Relaxed surfaces of Ba3PbO (Pm-3m)

Miller indices refer to the conventional cell with roughly a = 5.5 Å. A slab's termination, or an adsorbate's site, needn't be the most stable one. Unless it was free, the lattice is the bulk crystal's, which may come from another functional.

A (211) slab (18 Ba, 6 O and 6 Pb atoms), relaxed in r2SCAN+rVV10:
30
Lattice="7.7117 0 0 0 9.4449 0 0 0 29.1571" pbc="T T F"
Ba 6.619 0.054 7.902
Ba 3.583 2.808 9.188
Pb 7.59 3.146 9.266
O 7.594 7.875 9.305
Ba 1.859 6.403 9.68
Ba 5.839 6.196 10.177
O 3.711 4.599 11.057
Pb 3.98 9.332 11.233
Ba 0.198 9.435 11.343
Ba 5.642 3.032 12.411
Ba 1.723 3.376 12.417
Ba 3.727 6.336 13.331
Pb 7.635 6.309 13.448
O 7.658 1.619 13.581
Ba 2.017 0.133 14.578
Ba 5.873 9.312 14.579
O 3.803 7.826 15.576
Pb 3.779 3.136 15.709
Ba 7.583 3.109 15.826
Ba 5.579 6.069 16.74
Ba 1.786 6.413 16.746
Ba 4.054 0.01 17.814
Pb 0.124 0.112 17.924
O 7.567 4.846 18.1
Ba 1.983 3.248 18.98
Ba 5.715 3.042 19.477
O 3.738 1.57 19.852
Pb 3.734 6.299 19.891
Ba 7.439 6.637 19.969
Ba 2.763 9.391 21.255

A (110) slab (12 Ba, 4 O and 4 Pb atoms), relaxed in r2SCAN+rVV10 with the first 8 atoms held:
20
Lattice="5.453 0 0 0 7.7117 0 0 0 31.2234" pbc="T T F"
Pb 0 0 13.684
Ba 0 3.856 13.684
O 2.727 3.856 13.684
Ba 2.727 1.928 15.612
Ba 2.727 5.784 15.612
Ba 0 0 17.54
O 2.727 0 17.54
Pb 0 3.856 17.54
Ba 2.727 2.362 8.291
Ba 0 7.537 9.707
O 2.727 0.333 9.793
Pb 0 3.707 10.029
Ba 2.727 5.651 11.569
Ba 2.727 1.74 11.947
Ba 2.727 5.596 19.276
Ba 2.727 1.795 19.655
Pb 0 7.563 21.195
O 2.727 4.189 21.431
Ba 0 3.681 21.516
Ba 2.727 6.218 22.932

A (100) slab (9 Ba, 3 O and 3 Pb atoms), relaxed in r2SCAN+rVV10 with the first 5 atoms held:
15
Lattice="5.453 0 0 0 5.453 0 0 0 29.4325" pbc="T T F"
Pb 0 0 13.353
Ba 2.727 2.727 13.353
Ba 2.727 0 16.08
Ba 0 2.727 16.08
O 2.727 2.727 16.08
Ba 2.727 2.727 7.785
Pb 0 0 8.265
O 2.727 2.727 10.545
Ba 2.727 0 10.613
Ba 0 2.727 10.613
Ba 2.727 2.727 18.821
Pb 0 0 18.934
O 2.727 2.727 21.386
Ba 2.727 0 21.617
Ba 0 2.727 21.617

A (100) slab (18 Ba, 6 O and 6 Pb atoms), relaxed in r2SCAN+rVV10:
30
Lattice="5.453 0 0 0 10.906 0 0 0 32.159" pbc="T T F"
Ba 0 7.706 8.132
Ba 2.727 10.705 8.113
O 2.727 8.383 8.198
Ba 2.727 3.104 10.492
Pb 0 10.846 10.527
Ba 2.727 7.901 10.701
Pb 0 5.513 10.94
O 2.727 2.788 13.133
Ba 2.727 0.042 13.172
Ba 0 2.719 13.217
Ba 0 8.264 13.446
Ba 2.727 5.484 13.539
O 2.727 8.225 13.486
Pb 0 0.072 15.992
Ba 2.727 2.776 16.037
Ba 2.727 8.229 16.122
Pb 0 5.525 16.167
Ba 2.727 0.031 18.62
Ba 0 2.811 18.713
O 2.727 2.772 18.673
Ba 0 8.172 18.942
Ba 2.727 5.495 18.987
O 2.727 8.241 19.026
Pb 0 0.06 21.219
Ba 2.727 2.448 21.458
Pb 0 5.393 21.632
Ba 2.727 8.557 21.667
Ba 0 2.253 24.027
O 2.727 2.93 23.961
Ba 2.727 5.252 24.046

A (210) slab (36 Ba, 12 O and 12 Pb atoms), relaxed in r2SCAN+rVV10 with the first 24 atoms held:
60
Lattice="10.906 0 0 0 12.1933 0 0 0 30.432" pbc="T T F"
Ba 2.727 3.658 12.777
Ba 8.18 3.658 12.777
Pb 0 9.755 12.777
Pb 5.453 9.755 12.777
Ba 0 1.219 13.997
O 2.727 1.219 13.997
Ba 5.453 1.219 13.997
O 8.18 1.219 13.997
Ba 2.727 7.316 13.997
Ba 8.18 7.316 13.997
Pb 0 4.877 15.216
Pb 5.453 4.877 15.216
Ba 2.727 10.974 15.216
Ba 8.18 10.974 15.216
Ba 2.727 2.439 16.435
Ba 8.18 2.439 16.435
Ba 0 8.535 16.435
O 2.727 8.535 16.435
Ba 5.453 8.535 16.435
O 8.18 8.535 16.435
Pb 0 0 17.655
Pb 5.453 0 17.655
Ba 2.727 6.097 17.655
Ba 8.18 6.097 17.655
Ba 2.693 1.217 8.235
Pb 10.821 7.357 8.353
Ba 10.436 10.93 8.624
Ba 8.438 4.582 9.056
Ba 2.519 5.035 9.112
Ba 5.686 11.216 9.057
O 2.95 11.26 9.206
O 8.154 10.829 9.412
Ba 2.607 8.814 10.133
Pb 0.132 2.427 10.417
Pb 5.36 2.496 10.352
Ba 8.155 8.465 10.353
O 2.736 6.065 11.44
Ba 8.305 0.118 11.466
O 8.15 5.926 11.456
Ba 5.428 6.034 11.589
Ba 2.682 12.109 11.647
Ba 0.006 6.159 11.65
Ba 5.459 3.595 18.782
Ba 10.881 3.721 18.843
Ba 8.135 9.839 18.785
O 8.189 3.689 18.992
O 2.697 3.829 18.976
Ba 2.852 9.637 18.966
Pb 5.585 7.327 20.015
Ba 2.702 1.29 20.079
Pb 10.813 7.259 20.08
Ba 8.06 0.94 20.299
O 2.701 11.119 21.02
O 8.403 10.688 21.226
Ba 7.972 4.719 21.32
Ba 2.985 5.172 21.376
Ba 0.233 10.732 21.375
Ba 4.983 11.018 21.808
Pb 5.368 2.398 22.079
Ba 8.146 8.537 22.197

A (310) slab (36 Ba, 12 O and 12 Pb atoms), relaxed in r2SCAN+rVV10 with the first 24 atoms held:
60
Lattice="10.906 0 0 0 17.2439 0 0 0 26.1464" pbc="T T F"
Ba 2.727 4.311 11.349
Ba 8.18 4.311 11.349
Ba 2.727 12.933 11.349
Ba 8.18 12.933 11.349
Pb 0 1.724 12.211
Pb 5.453 1.724 12.211
Ba 0 10.346 12.211
O 2.727 10.346 12.211
Ba 5.453 10.346 12.211
O 8.18 10.346 12.211
Ba 2.727 7.76 13.073
Ba 8.18 7.76 13.073
Ba 2.727 16.382 13.073
Ba 8.18 16.382 13.073
Ba 0 5.173 13.935
O 2.727 5.173 13.935
Ba 5.453 5.173 13.935
O 8.18 5.173 13.935
Pb 0 13.795 13.935
Pb 5.453 13.795 13.935
Ba 2.727 2.587 14.798
Ba 8.18 2.587 14.798
Ba 2.727 11.209 14.798
Ba 8.18 11.209 14.798
Ba 2.727 14.165 7.878
Ba 2.727 5.948 8.13
Ba 5.747 3.667 8.72
Ba 10.612 3.667 8.72
O 2.727 3.655 8.843
O 8.18 3.169 9.044
Pb 0.073 12.103 9.175
Pb 5.38 12.103 9.175
Ba 8.18 9.475 9.428
Ba 8.18 0.697 9.509
Ba 2.727 0.991 9.541
Ba 2.727 9.617 9.563
O 2.727 15.526 10.063
Pb 0.089 6.859 10.483
Pb 5.364 6.859 10.483
Ba 5.505 15.422 10.462
Ba 10.854 15.422 10.462
O 8.18 15.635 10.76
O 2.727 17.128 15.387
Ba 0.052 0.098 15.684
Ba 5.401 0.098 15.684
Pb 5.542 8.66 15.664
Pb 10.817 8.66 15.664
O 8.18 17.238 16.083
Ba 8.18 5.902 16.584
Ba 8.18 14.528 16.605
Ba 2.727 14.822 16.637
Ba 2.727 6.045 16.718
Pb 5.526 3.416 16.971
Pb 10.833 3.416 16.971
O 2.727 12.35 17.103
O 8.18 11.865 17.303
Ba 0.294 11.853 17.427
Ba 5.159 11.853 17.427
Ba 8.18 9.571 18.016
Ba 8.18 1.355 18.268

A (311) slab (42 Ba, 14 O and 14 Pb atoms), relaxed in r2SCAN+rVV10:
70
Lattice="13.3571 0 0 -4.4524 14.7668 0 0 0 27.309" pbc="T T F"
O 6.272 13.977 8.382
Ba 9.06 0.789 8.63
Ba 5.784 11.737 8.635
Ba 0.687 4.265 8.741
Ba -1.496 11.605 8.694
Ba 7.82 4.177 8.994
Ba 6.591 8.225 8.983
Pb 2.394 0.723 9.077
Pb 0.085 8.074 9.121
O 6.82 2.155 9.803
O 4.617 9.349 9.755
Ba 8.006 14.499 10.031
Ba 2.236 10.661 10.237
Ba 4.405 3.278 10.319
Ba 3.243 7.083 10.297
Ba 10.238 7.133 10.292
Ba 1.084 14.496 10.278
Pb 11.024 3.372 10.499
Pb 8.834 10.673 10.482
O -0.041 12.059 10.986
O 2.149 4.684 11.079
Pb 6.66 6.044 11.896
Pb 4.357 13.395 11.921
Ba 1.085 2.339 12.049
Ba -1.075 9.785 12.02
Ba -2.237 13.407 11.971
Ba 7.814 2.195 12.144
Ba 0.02 6.02 12.098
Ba 5.456 9.859 12.134
O 11.079 7.377 12.703
O 8.9 14.754 12.803
Pb 4.453 1.335 13.647
Ba 11.167 1.293 13.626
Ba 3.339 5.034 13.655
Ba 10.018 5.034 13.655
Pb 2.225 8.734 13.662
Ba 8.868 8.775 13.683
Ba 1.113 12.418 13.655
Ba 7.792 12.418 13.655
O 6.683 10.082 14.506
O 8.957 2.691 14.606
Ba 1.223 0.209 15.176
Ba 6.659 4.048 15.211
Ba -1.135 7.873 15.165
Ba 7.753 0.283 15.289
Ba 5.594 7.729 15.26
Ba 4.463 11.428 15.338
Pb 0.019 4.024 15.413
Pb -2.131 11.44 15.388
O 4.529 5.384 16.23
O 2.267 12.776 16.323
Pb 9.011 6.697 16.81
Pb 6.749 14.162 16.827
Ba 9.797 2.936 17.017
Ba 3.435 2.986 17.012
Ba 2.274 6.791 16.99
Ba 1.142 10.34 17.031
Ba -0.01 14.174 17.072
Ba 7.578 10.337 17.278
O -0.141 7.914 17.506
O 2.061 0.719 17.554
Pb 6.594 1.995 18.188
Pb 4.285 9.346 18.232
Ba 0.088 1.844 18.326
Ba -1.141 5.891 18.315
Ba 5.992 5.803 18.568
Ba 3.722 13.23 18.615
Ba -2.381 9.28 18.679
Ba -3.558 13.098 18.674
O 9.311 10.858 18.927
